Relaxed crystal structures

CuCd2AlSe4 (I-4), relaxed in r2SCAN:
{"group": "I-4", "cell": {"a": 5.879, "c": 11.547}, "sites": [["Cu", "2a", 0, 0, 0], ["Cd", "2b", 0, 0, 0.5], ["Cd", "2c", 0, 0.5, 0.25], ["Al", "2d", 0, 0.5, 0.75], ["Se", "8g", 0.2143, 0.2523, 0.8749]]}

AgCd2InS4 (I-42m), relaxed in r2SCAN:
{"group": "I-42m", "cell": {"a": 5.893, "c": 11.523}, "sites": [["Ag", "2a", 0, 0, 0], ["Cd", "4d", 0, 0.5, 0.25], ["In", "2b", 0, 0, 0.5], ["S", "8i", 0.2563, 0.2563, 0.1231]]}
